Relaxed structures from a DFT study of these cases:
- a regular Si-Si bond with added F near the interface of SiO2 on Si(001) (model 3)
- a regular Si-Si bond near the interface of SiO2 on Si(001) (model 3)

They can include metastable forms and reference structures, such as a clean host or a free molecule. Learned potentials proposed many of the starting structures, and made any amorphous part.

A periodic cell (FH6O69Si133, charge -1), relaxed in r2SCAN:
209
Lattice="10.8886 0 0 0 10.8886 0 0.5359 0.1607 30.0152" pbc="T T T"
O 2.798 8.182 0.147
O 8.307 2.695 0.242
Si 4.39 4.098 0.639
Si 1.642 7.09 0.603
Si 3.917 9.305 0.624
Si 1.273 1.286 0.722
Si 9.128 9.095 0.741
Si 7.235 1.556 0.776
Si 9.421 3.767 0.827
Si 7.44 7.372 0.765
Si 2.804 5.4 1.847
Si 5.563 8.201 1.941
Si 2.816 0.025 1.969
Si 8.312 5.511 1.964
Si 0.078 8.198 1.967
Si 5.664 2.763 2.061
Si 8.285 10.836 2.097
Si 10.917 2.614 2.179
Si 4.214 1.374 3.331
Si 1.476 4.078 3.326
Si 4.207 6.752 3.262
Si 1.443 9.556 3.347
Si 6.974 4.156 3.4
Si 9.702 6.78 3.377
Si 6.827 9.555 3.41
Si 9.616 1.258 3.52
Si 2.838 8.141 4.639
Si 2.842 2.726 4.696
Si 0.149 5.423 4.741
Si 5.545 5.458 4.723
Si 8.265 8.155 4.693
Si 5.518 0.029 4.769
Si 8.278 2.728 4.763
Si 0.13 10.835 4.816
Si 1.488 1.362 6.093
Si 6.901 1.382 6.116
Si 4.198 4.082 6.078
Si 9.668 4.063 6.104
Si 1.506 6.803 6.073
Si 6.915 6.811 6.084
Si 4.16 9.505 6.067
Si 9.617 9.483 6.113
Si 8.282 5.429 7.432
Si 11.003 8.132 7.444
Si 5.544 8.171 7.44
Si 2.821 10.87 7.445
Si 5.546 2.735 7.463
Si 11.013 2.7 7.469
Si 2.85 5.441 7.451
Si 8.273 10.886 7.456
Si 9.641 1.344 8.838
Si 4.181 1.357 8.79
Si 1.492 4.063 8.809
Si 6.93 4.081 8.819
Si 4.206 6.803 8.828
Si 9.648 6.771 8.8
Si 1.457 9.509 8.81
Si 6.894 9.538 8.809
Si 8.267 8.144 10.123
Si 2.849 2.705 10.178
Si 8.274 2.715 10.197
Si 5.582 5.441 10.185
Si 11.009 5.405 10.155
Si 2.824 8.164 10.181
Si 5.523 10.91 10.159
Si 11.002 10.859 10.193
Si 1.504 1.33 11.541
Si 6.859 1.373 11.543
Si 4.224 4.07 11.539
Si 9.67 4.067 11.549
Si 1.475 6.754 11.519
Si 6.943 6.811 11.543
Si 9.604 9.476 11.505
Si 4.172 9.563 11.534
Si 10.943 8.068 12.841
Si 5.558 8.209 12.844
Si 8.195 10.829 12.817
Si 11.03 2.676 12.881
Si 2.884 5.434 12.89
Si 8.327 5.456 12.907
Si 5.544 2.748 12.978
Si 2.825 10.875 12.972
Si 9.588 1.265 14.096
Si 1.547 4.032 14.227
Si 4.232 6.878 14.222
Si 1.363 9.43 14.17
Si 6.957 4.161 14.293
Si 6.892 9.501 14.28
Si 4.208 1.356 14.379
Si 9.649 6.783 14.355
Si 8.351 2.696 15.484
Si 10.735 10.63 15.487
Si 11.1 5.374 15.607
Si 5.751 5.726 15.607
Si 2.75 8.149 15.555
Si 3.03 2.907 15.731
Si 8.246 8.172 15.682
Si 5.606 10.886 15.71
O 0.964 0.79 16.133
Si 10.087 3.621 16.762
Si 4.258 4.536 16.803
Si 7.311 1.194 16.934
Si 3.969 9.623 16.87
Si 1.818 6.475 16.953
Si 0.78 1.958 17.225
O 2.302 2.544 17.205
Si 6.851 7.098 17.229
Si 9.278 9.61 17.199
O 8.53 0.222 17.378
O 3.073 5.518 17.362
H 3.076 10.573 17.59
O 10.601 8.896 17.953
O 5.048 3.964 18.106
H 9.674 4.007 18.125
O 6.8 2.003 18.261
O 1.208 6.873 18.409
Si 5.328 8.523 18.365
F 8.331 9.053 18.525
O 11.215 1.249 18.602
Si 6.338 3.414 18.892
O 7.564 4.48 18.94
O 9.556 6.486 18.891
Si 10.751 7.606 18.927
Si 7.986 6.066 19.096
O 5.842 9.851 19.215
O 4.737 7.506 19.532
Si 10.902 1.219 20.169
O 5.829 3.142 20.393
O 9.306 1.135 20.502
O 11.032 8.098 20.451
O 7.73 6.363 20.702
Si 5.602 10.394 20.716
O 4.645 0.802 20.811
O 0.623 2.572 20.782
O 0.681 10.749 20.768
O 3.237 2.968 21.027
Si 4.543 7.658 21.134
Si 4.708 2.36 21.241
O 7.014 10.835 21.347
Si 10.919 9.401 21.392
O 1.558 4.941 21.461
O 3.024 7.242 21.504
Si 8.568 0.201 21.61
Si 1.77 3.323 21.617
O 4.883 9.193 21.551
O 9.343 9.673 21.676
O 5.515 6.68 21.974
Si 7.023 6.129 22.14
Si 2.324 6.055 22.344
O 7.006 4.57 22.623
O 5.205 2.556 22.778
O 0.782 9.134 22.794
O 8.706 0.935 23.043
O 1.569 2.801 23.133
O 3.482 5.233 23.128
O 7.721 6.974 23.344
O 1.359 6.675 23.479
Si 6.221 3.524 23.589
H 2.056 3.22 23.849
Si 0.67 8.047 23.973
O 10.029 7.72 24.297
O 7.219 2.577 24.442
Si 8.077 1.205 24.491
O 5.374 4.39 24.671
Si 3.938 5.117 24.66
Si 8.572 7.213 24.694
O 7.159 10.815 24.937
O 2.781 4.189 25.334
O 4.034 6.572 25.344
O 1.361 8.619 25.303
O 9.317 1.423 25.512
O 8.686 5.807 25.516
O 7.942 8.366 25.657
O 5.425 8.826 25.737
Si 6.873 9.554 25.922
H 2.836 10.595 25.88
O 0.754 2.686 26.158
Si 4.535 7.655 26.437
Si 2.145 9.434 26.451
Si 10.149 2.226 26.631
Si 2.034 3.556 26.618
O 9.345 3.599 26.972
Si 8.951 5.177 26.983
O 3.243 8.394 27.081
O 3.102 2.596 27.357
O 5.273 4.138 27.425
O 6.927 10.165 27.431
O 5.395 6.822 27.542
O 1.623 4.776 27.586
O 1.094 9.96 27.57
O 5.366 1.428 27.735
O 10.169 6.016 27.682
O 7.592 5.338 27.837
O 10.341 1.185 27.868
Si 4.559 2.799 28.02
Si 6.009 5.428 28.105
Si 6.141 0.213 28.492
Si 0.562 5.516 28.551
Si 11.01 10.768 28.577
O 9.902 9.74 29.179
O 1.355 6.716 29.288
H 7.689 7.295 29.346
O 5.081 10.174 29.296
O 7.196 0.913 29.489
O 4.417 3.087 29.609
O 10.892 4.432 29.603
H 2.336 2.388 29.747
O 5.75 5.341 29.71
O 0.933 0.345 29.89

A periodic cell (FH6O69Si133, net moment 1 μB), relaxed in r2SCAN:
209
Lattice="10.8886 0 0 0 10.8886 0 0.5359 0.1607 30.0152" pbc="T T T"
O 2.821 8.205 0.143
O 8.326 2.718 0.239
Si 4.41 4.112 0.626
Si 1.665 7.114 0.597
Si 3.942 9.326 0.617
Si 1.294 1.3 0.706
Si 9.152 9.105 0.745
Si 7.259 1.571 0.764
Si 9.436 3.789 0.832
Si 7.46 7.389 0.765
Si 2.828 5.421 1.836
Si 5.586 8.225 1.938
Si 2.843 0.051 1.958
Si 8.33 5.533 1.969
Si 0.104 8.219 1.967
Si 5.688 2.782 2.05
Si 8.312 10.857 2.089
Si 0.053 2.634 2.167
Si 4.238 1.401 3.323
Si 1.498 4.104 3.314
Si 4.229 6.777 3.252
Si 1.47 9.586 3.337
Si 6.991 4.178 3.395
Si 9.726 6.806 3.375
Si 6.852 9.582 3.404
Si 9.64 1.284 3.509
Si 2.865 8.172 4.628
Si 2.868 2.758 4.685
Si 0.176 5.451 4.733
Si 5.567 5.488 4.714
Si 8.294 8.188 4.686
Si 5.546 0.059 4.761
Si 8.304 2.756 4.754
Si 0.16 10.87 4.802
Si 1.514 1.397 6.081
Si 6.928 1.413 6.107
Si 4.219 4.117 6.07
Si 9.692 4.096 6.094
Si 1.532 6.837 6.062
Si 6.94 6.843 6.072
Si 4.187 9.536 6.056
Si 9.649 9.523 6.099
Si 5.574 2.773 7.449
Si 2.876 5.482 7.443
Si 8.308 5.465 7.42
Si 0.146 8.178 7.428
Si 5.574 8.205 7.43
Si 2.85 10.907 7.429
Si 8.307 10.923 7.445
Si 0.153 2.738 7.457
Si 4.205 1.399 8.772
Si 9.668 1.388 8.828
Si 1.514 4.107 8.797
Si 6.953 4.121 8.806
Si 4.237 6.842 8.821
Si 9.673 6.823 8.774
Si 1.493 9.548 8.799
Si 6.931 9.57 8.794
Si 5.563 0.067 10.124
Si 11.035 5.471 10.126
Si 8.292 8.171 10.12
Si 2.881 2.755 10.162
Si 8.301 2.765 10.186
Si 5.607 5.477 10.179
Si 2.869 8.213 10.176
Si 11.035 10.902 10.172
Si 1.534 1.381 11.514
Si 6.874 1.423 11.521
Si 4.25 4.111 11.542
Si 9.678 4.16 11.517
Si 1.518 6.795 11.5
Si 6.966 6.835 11.549
Si 9.639 9.518 11.478
Si 4.243 9.612 11.517
Si 11.067 2.787 12.802
Si 10.984 8.112 12.809
Si 8.207 10.862 12.771
Si 2.91 0.069 12.924
Si 2.916 5.483 12.896
Si 8.322 5.483 12.947
Si 5.601 8.241 12.855
Si 5.573 2.792 12.984
Si 9.541 1.439 13.944
Si 1.489 9.465 14.064
Si 1.564 4.079 14.217
Si 4.262 6.926 14.245
Si 9.7 6.824 14.33
Si 6.945 9.544 14.279
Si 4.24 1.425 14.403
Si 6.948 4.176 14.37
Si 10.871 10.858 15.081
Si 8.359 2.67 15.541
Si 11.096 5.397 15.587
Si 2.773 8.206 15.567
Si 5.734 5.769 15.695
Si 8.346 8.229 15.682
Si 5.617 10.885 15.699
Si 3.029 2.985 15.75
O 0.918 0.932 16.015
Si 10.081 3.662 16.77
Si 4.15 4.657 16.907
Si 1.705 6.597 16.94
Si 4.035 9.614 16.919
Si 7.311 1.101 16.963
Si 0.768 2.011 17.211
O 2.304 2.559 17.211
Si 6.975 7.088 17.274
Si 9.337 9.558 17.291
F 10.935 9.826 17.277
O 2.94 5.641 17.479
O 8.446 10.909 17.526
H 3.168 10.567 17.669
H 9.639 4.016 18.125
O 6.702 1.939 18.227
O 4.935 3.961 18.157
O 0.869 7.243 18.193
Si 5.413 8.481 18.403
O 11.194 1.276 18.571
O 9.394 8.636 18.651
Si 6.224 3.335 18.896
O 7.474 4.366 18.936
O 9.584 6.113 19.147
Si 10.46 7.481 19.134
Si 7.958 5.903 19.178
O 5.999 9.765 19.271
O 4.781 7.452 19.531
Si 10.889 1.157 20.144
O 5.763 3.053 20.4
O 9.292 1.062 20.48
O 11.013 7.971 20.575
O 7.62 6.281 20.733
O 0.656 10.646 20.671
O 4.645 0.71 20.797
O 0.604 2.48 20.815
Si 5.637 10.327 20.756
O 3.196 2.853 21.079
Si 4.527 7.594 21.134
Si 4.671 2.258 21.276
O 1.543 4.874 21.441
O 2.996 7.174 21.44
Si 10.919 9.351 21.428
O 7.017 10.799 21.427
O 4.878 9.126 21.546
Si 8.58 0.177 21.649
Si 1.734 3.258 21.652
O 9.35 9.644 21.722
O 5.455 6.621 22.021
Si 6.955 6.059 22.195
Si 2.298 6.007 22.318
O 6.951 4.495 22.639
O 5.195 2.448 22.799
O 0.813 9.148 22.822
O 8.745 0.955 23.05
O 3.452 5.196 23.116
O 1.507 2.785 23.176
O 1.339 6.656 23.439
O 7.67 6.914 23.372
Si 6.184 3.444 23.616
H 1.963 3.235 23.895
Si 0.655 8.018 23.969
O 9.997 7.701 24.212
Si 8.104 1.186 24.507
O 7.204 2.53 24.47
O 5.319 4.317 24.672
Si 3.914 5.1 24.65
Si 8.568 7.178 24.692
O 7.213 10.77 24.92
O 2.735 4.215 25.336
O 4.063 6.563 25.307
O 1.308 8.538 25.335
O 9.337 1.422 25.526
O 8.724 5.777 25.508
O 7.958 8.326 25.67
O 5.445 8.82 25.722
H 2.796 10.539 25.791
Si 6.899 9.529 25.923
O 0.764 2.688 26.19
Si 4.55 7.646 26.412
Si 2.131 9.399 26.43
Si 2.046 3.559 26.64
Si 10.161 2.223 26.655
O 9.351 3.591 27
Si 8.979 5.173 26.989
O 3.252 8.379 27.05
O 3.142 2.601 27.335
O 5.317 4.139 27.418
O 6.951 10.16 27.423
O 5.407 6.819 27.522
O 1.663 4.771 27.628
O 1.118 9.96 27.563
O 5.401 1.434 27.726
O 10.207 6.017 27.664
O 7.621 5.367 27.838
O 10.352 1.177 27.885
Si 4.594 2.805 28.009
Si 6.036 5.438 28.097
Si 6.173 0.218 28.483
Si 0.588 5.534 28.557
Si 11.036 10.761 28.579
O 9.931 9.732 29.181
O 1.372 6.747 29.285
H 7.711 7.313 29.347
O 5.109 10.186 29.289
O 7.228 0.918 29.48
O 4.438 3.098 29.598
O 10.905 4.467 29.616
H 2.346 2.399 29.721
O 5.77 5.357 29.702
O 0.963 0.341 29.891

A periodic cell (FH6O69Si133, charge +1), relaxed in r2SCAN:
209
Lattice="10.8886 0 0 0 10.8886 0 0.5359 0.1607 30.0152" pbc="T T T"
O 2.803 8.193 0.143
O 8.316 2.708 0.241
Si 4.396 4.1 0.636
Si 1.645 7.103 0.586
Si 3.921 9.317 0.611
Si 1.275 1.302 0.716
Si 9.133 9.101 0.729
Si 7.246 1.567 0.769
Si 9.428 3.782 0.817
Si 7.444 7.381 0.751
Si 2.809 5.411 1.83
Si 5.571 8.213 1.926
Si 2.823 0.038 1.954
Si 8.317 5.525 1.953
Si 0.084 8.21 1.954
Si 5.676 2.771 2.057
Si 8.299 10.845 2.084
Si 0.041 2.637 2.171
Si 4.216 6.762 3.24
Si 4.224 1.383 3.315
Si 1.487 4.096 3.313
Si 1.452 9.568 3.329
Si 6.985 4.168 3.388
Si 9.711 6.792 3.362
Si 6.838 9.566 3.393
Si 9.63 1.269 3.501
Si 2.85 8.153 4.614
Si 5.531 0.041 4.75
Si 2.856 2.74 4.674
Si 8.293 2.739 4.742
Si 0.161 5.439 4.724
Si 5.555 5.471 4.702
Si 8.277 8.169 4.673
Si 0.144 10.848 4.797
Si 1.522 6.817 6.049
Si 4.174 9.513 6.04
Si 1.505 1.374 6.067
Si 6.917 1.394 6.092
Si 4.211 4.093 6.055
Si 9.682 4.075 6.08
Si 6.928 6.822 6.06
Si 9.63 9.497 6.093
Si 0.142 2.712 7.438
Si 5.565 2.75 7.434
Si 8.296 5.441 7.403
Si 2.867 5.456 7.424
Si 0.133 8.147 7.416
Si 5.558 8.182 7.413
Si 2.839 10.881 7.413
Si 8.288 10.902 7.433
Si 4.2 1.367 8.752
Si 9.659 1.363 8.809
Si 1.508 4.075 8.774
Si 6.945 4.098 8.79
Si 4.227 6.812 8.802
Si 9.663 6.785 8.765
Si 1.481 9.52 8.778
Si 6.912 9.544 8.779
Si 2.879 2.726 10.133
Si 11.027 5.422 10.112
Si 8.279 8.146 10.095
Si 5.545 10.924 10.118
Si 8.293 2.736 10.165
Si 5.604 5.457 10.162
Si 2.845 8.173 10.15
Si 11.021 10.867 10.15
Si 1.529 1.344 11.477
Si 6.874 1.392 11.498
Si 4.245 4.082 11.506
Si 9.666 4.118 11.514
Si 1.496 6.754 11.48
Si 6.966 6.819 11.53
Si 9.624 9.485 11.46
Si 4.219 9.555 11.493
Si 11.086 2.742 12.788
Si 10.937 8.05 12.792
Si 5.594 8.215 12.839
Si 8.192 10.82 12.761
Si 5.575 2.766 12.938
Si 2.906 5.445 12.856
Si 8.335 5.481 12.929
Si 2.894 10.923 12.892
Si 9.513 1.414 13.952
Si 1.509 9.338 14.036
Si 1.567 4.053 14.2
Si 4.26 6.869 14.195
Si 4.256 1.377 14.34
Si 6.955 4.164 14.301
Si 6.913 9.532 14.282
Si 9.684 6.799 14.384
Si 10.968 10.855 14.961
Si 8.35 2.704 15.516
Si 11.114 5.351 15.611
Si 5.724 5.706 15.625
Si 2.797 8.121 15.553
Si 3.017 2.874 15.675
Si 8.268 8.217 15.708
Si 5.608 10.891 15.708
O 0.566 0.444 16.396
Si 10.101 3.596 16.774
Si 4.218 4.501 16.829
Si 7.321 1.162 16.944
Si 1.808 6.468 16.945
Si 3.953 9.638 16.855
O 2.228 2.26 17.009
Si 6.811 7.092 17.249
Si 0.684 1.839 17.264
O 8.551 0.137 17.39
O 3.026 5.478 17.4
H 3.026 10.59 17.521
Si 8.935 9.457 17.569
O 5.033 3.882 18.088
H 9.687 3.975 18.139
O 10.402 8.97 18.067
O 6.848 1.982 18.267
O 1.178 7.002 18.343
Si 5.254 8.536 18.393
O 0.361 1.322 18.73
Si 6.329 3.379 18.908
O 7.538 4.472 18.913
O 9.538 6.501 18.876
F 8.103 9.032 18.884
Si 10.725 7.626 18.976
Si 7.971 6.047 19.124
O 5.719 9.89 19.212
O 4.684 7.496 19.527
Si 10.899 1.217 20.289
O 5.815 3.106 20.394
O 9.292 1.087 20.523
O 11.033 8.094 20.483
O 7.738 6.341 20.713
Si 5.559 10.383 20.754
O 0.684 10.728 20.826
O 4.624 0.796 20.88
O 0.585 2.554 20.945
O 3.221 2.966 21.037
Si 4.509 7.629 21.147
Si 4.689 2.361 21.287
O 7.011 10.769 21.319
O 1.539 4.918 21.541
O 2.995 7.209 21.513
Si 10.925 9.385 21.464
Si 8.548 0.165 21.647
O 4.855 9.161 21.558
Si 1.781 3.307 21.715
O 9.345 9.645 21.721
O 5.507 6.643 21.934
Si 7.014 6.114 22.16
Si 2.325 6.036 22.405
O 7.013 4.555 22.62
O 5.201 2.577 22.806
O 0.803 9.102 22.844
O 8.67 0.928 23.052
O 1.669 2.764 23.224
O 3.51 5.229 23.153
O 7.682 6.98 23.353
Si 6.233 3.531 23.621
O 1.389 6.663 23.552
H 2.148 3.199 23.938
Si 0.66 8.02 24.034
O 10.008 7.679 24.26
Si 8.076 1.205 24.519
O 7.226 2.58 24.464
O 5.404 4.417 24.694
Si 3.958 5.124 24.694
Si 8.553 7.204 24.702
O 7.156 10.818 24.954
O 2.809 4.183 25.356
O 4.038 6.585 25.36
O 1.292 8.596 25.383
O 9.336 1.42 25.509
O 8.658 5.797 25.515
O 7.952 8.372 25.659
O 5.432 8.831 25.749
H 2.816 10.57 25.834
Si 6.879 9.554 25.939
O 0.761 2.697 26.171
Si 4.54 7.666 26.456
Si 2.14 9.437 26.473
Si 10.156 2.232 26.637
Si 2.044 3.557 26.637
O 9.338 3.597 26.97
Si 8.947 5.174 26.983
O 3.248 8.406 27.095
O 3.106 2.591 27.375
O 5.269 4.148 27.434
O 6.943 10.164 27.446
O 1.641 4.788 27.594
O 5.402 6.832 27.557
O 1.134 10 27.61
O 5.386 1.439 27.728
O 10.174 6.017 27.661
O 10.34 1.196 27.878
O 7.597 5.34 27.851
Si 4.569 2.801 28.024
Si 6.013 5.435 28.113
Si 6.152 0.223 28.49
Si 0.565 5.531 28.538
Si 11.011 10.786 28.591
O 9.905 9.741 29.171
O 1.349 6.738 29.278
H 7.695 7.299 29.335
O 5.082 10.19 29.291
O 7.202 0.919 29.494
O 4.43 3.079 29.618
O 10.897 4.453 29.599
H 2.334 2.387 29.723
O 5.757 5.347 29.72
O 0.894 0.364 29.931

A periodic cell (FH6O69Si133, net moment 1 μB), relaxed in r2SCAN:
209
Lattice="10.8886 0 0 0 10.8886 0 0.5359 0.1607 30.0152" pbc="T T T"
O 2.819 8.195 0.154
O 8.325 2.707 0.25
Si 4.41 4.111 0.636
Si 1.665 7.104 0.612
Si 3.941 9.316 0.631
Si 1.295 1.293 0.721
Si 7.256 1.563 0.778
Si 9.437 3.777 0.843
Si 7.461 7.382 0.78
Si 9.151 9.102 0.758
Si 2.828 5.414 1.854
Si 2.841 0.041 1.973
Si 8.332 5.524 1.982
Si 0.102 8.211 1.981
Si 5.585 8.215 1.954
Si 5.684 2.776 2.062
Si 8.307 10.849 2.107
Si 0.049 2.62 2.185
Si 4.235 1.394 3.338
Si 1.495 4.092 3.331
Si 4.228 6.768 3.273
Si 6.99 4.17 3.411
Si 9.723 6.797 3.392
Si 1.467 9.576 3.355
Si 6.848 9.572 3.422
Si 9.636 1.273 3.532
Si 2.861 8.162 4.648
Si 2.864 2.747 4.705
Si 0.172 5.44 4.75
Si 5.565 5.478 4.735
Si 8.288 8.176 4.706
Si 5.54 0.051 4.777
Si 8.3 2.747 4.773
Si 0.156 10.855 4.826
Si 1.51 1.386 6.106
Si 6.921 1.404 6.126
Si 4.215 4.106 6.09
Si 9.688 4.086 6.114
Si 1.528 6.826 6.079
Si 6.936 6.833 6.098
Si 4.183 9.528 6.077
Si 9.643 9.506 6.123
Si 8.305 5.453 7.444
Si 0.138 8.154 7.45
Si 0.148 2.729 7.478
Si 5.568 2.761 7.469
Si 2.87 5.472 7.461
Si 5.568 8.198 7.45
Si 2.845 10.895 7.453
Si 8.3 10.913 7.459
Si 4.203 1.387 8.796
Si 9.656 1.379 8.845
Si 1.511 4.098 8.819
Si 6.948 4.108 8.828
Si 4.227 6.834 8.839
Si 9.674 6.795 8.81
Si 1.478 9.535 8.812
Si 6.929 9.563 8.813
Si 5.572 0.063 10.14
Si 8.291 8.162 10.13
Si 2.875 2.747 10.175
Si 8.294 2.751 10.205
Si 11.031 5.439 10.165
Si 5.599 5.469 10.185
Si 2.846 8.199 10.182
Si 11.02 10.891 10.177
Si 1.512 1.373 11.513
Si 4.246 4.104 11.549
Si 1.506 6.78 11.526
Si 6.965 6.824 11.547
Si 9.629 9.513 11.493
Si 4.23 9.602 11.498
Si 6.873 1.419 11.553
Si 9.67 4.121 11.562
Si 11.057 2.731 12.85
Si 10.964 8.106 12.815
Si 5.573 8.223 12.81
Si 8.2 10.843 12.789
Si 2.917 0.085 12.88
Si 2.904 5.461 12.897
Si 8.316 5.48 12.937
Si 5.569 2.798 12.988
Si 9.525 1.371 14.039
Si 1.556 9.425 14.011
Si 1.559 4.065 14.238
Si 4.271 6.903 14.215
Si 6.859 9.547 14.247
Si 9.679 6.814 14.341
Si 4.198 1.457 14.386
Si 6.961 4.177 14.366
Si 11.131 10.966 15.024
Si 2.814 8.192 15.52
Si 8.358 2.693 15.559
Si 11.088 5.397 15.593
Si 8.193 8.163 15.62
Si 5.729 5.755 15.661
Si 5.553 10.911 15.659
Si 3.037 3.009 15.779
O 1.124 1.036 15.97
F 10.58 10.055 16.532
Si 10.094 3.662 16.802
Si 7.202 1.168 16.915
Si 4.161 4.684 16.907
Si 1.73 6.614 16.888
Si 3.998 9.636 16.897
Si 0.825 2.044 17.227
Si 9.084 9.563 17.173
O 2.337 2.639 17.291
Si 6.888 7.087 17.273
O 2.955 5.677 17.462
O 8.297 10.93 17.483
H 3.093 10.566 17.632
O 0.941 7.321 18.143
O 6.637 1.999 18.2
H 9.687 4.005 18.175
O 4.941 4.065 18.201
Si 5.359 8.509 18.391
O 11.213 1.158 18.494
O 9.647 8.865 18.511
Si 6.231 3.401 18.9
O 7.507 4.409 18.925
O 9.562 6.284 19.03
Si 10.529 7.587 19.054
Si 7.957 5.961 19.157
O 5.988 9.78 19.249
O 4.744 7.487 19.531
Si 10.929 1.158 20.09
O 5.802 3.091 20.409
O 9.339 1.092 20.462
O 11.034 8.025 20.524
O 0.669 2.523 20.654
O 7.674 6.296 20.733
Si 5.656 10.351 20.738
O 0.705 10.683 20.688
O 4.672 0.739 20.785
O 3.233 2.887 21.065
Si 4.537 7.623 21.14
Si 4.704 2.286 21.269
O 1.571 4.907 21.396
Si 10.951 9.38 21.419
O 7.054 10.825 21.372
O 3.009 7.216 21.475
O 4.914 9.152 21.548
Si 8.609 0.209 21.627
Si 1.75 3.286 21.576
O 9.379 9.675 21.695
O 5.479 6.63 21.988
Si 6.979 6.073 22.189
Si 2.308 6.022 22.314
O 6.97 4.512 22.639
O 5.217 2.461 22.796
O 0.828 9.142 22.812
O 8.745 0.972 23.036
O 1.446 2.788 23.08
O 3.454 5.202 23.111
O 1.322 6.646 23.425
O 7.677 6.93 23.373
Si 6.2 3.461 23.617
H 1.889 3.203 23.828
Si 0.659 8.017 23.964
O 9.998 7.721 24.208
Si 8.107 1.19 24.5
O 7.216 2.542 24.47
Si 3.911 5.098 24.649
O 5.326 4.33 24.666
Si 8.573 7.19 24.698
O 7.212 10.775 24.909
O 2.735 4.202 25.322
O 4.053 6.562 25.307
O 1.323 8.533 25.325
O 9.343 1.416 25.517
O 8.734 5.789 25.511
O 7.961 8.339 25.672
O 5.447 8.816 25.717
H 2.79 10.542 25.799
Si 6.895 9.537 25.921
O 0.766 2.679 26.173
Si 4.55 7.644 26.412
Si 2.13 9.396 26.433
Si 10.163 2.218 26.65
Si 2.043 3.554 26.632
O 9.356 3.59 26.986
Si 8.98 5.172 26.991
O 3.255 8.381 27.051
O 3.136 2.6 27.337
O 5.309 4.135 27.419
O 6.942 10.17 27.418
O 5.406 6.814 27.518
O 1.65 4.766 27.615
O 1.104 9.947 27.558
O 5.39 1.43 27.74
O 10.201 6.012 27.68
O 7.616 5.358 27.83
O 10.354 1.173 27.879
Si 4.586 2.804 28.019
Si 6.031 5.432 28.099
Si 6.167 0.215 28.495
Si 0.586 5.522 28.567
Si 11.034 10.758 28.582
O 9.929 9.736 29.194
O 1.378 6.728 29.296
O 5.111 10.174 29.299
H 7.71 7.304 29.361
O 7.226 0.914 29.489
O 4.432 3.102 29.604
O 10.906 4.449 29.621
H 2.35 2.403 29.748
O 5.768 5.353 29.703
O 0.975 0.341 29.882
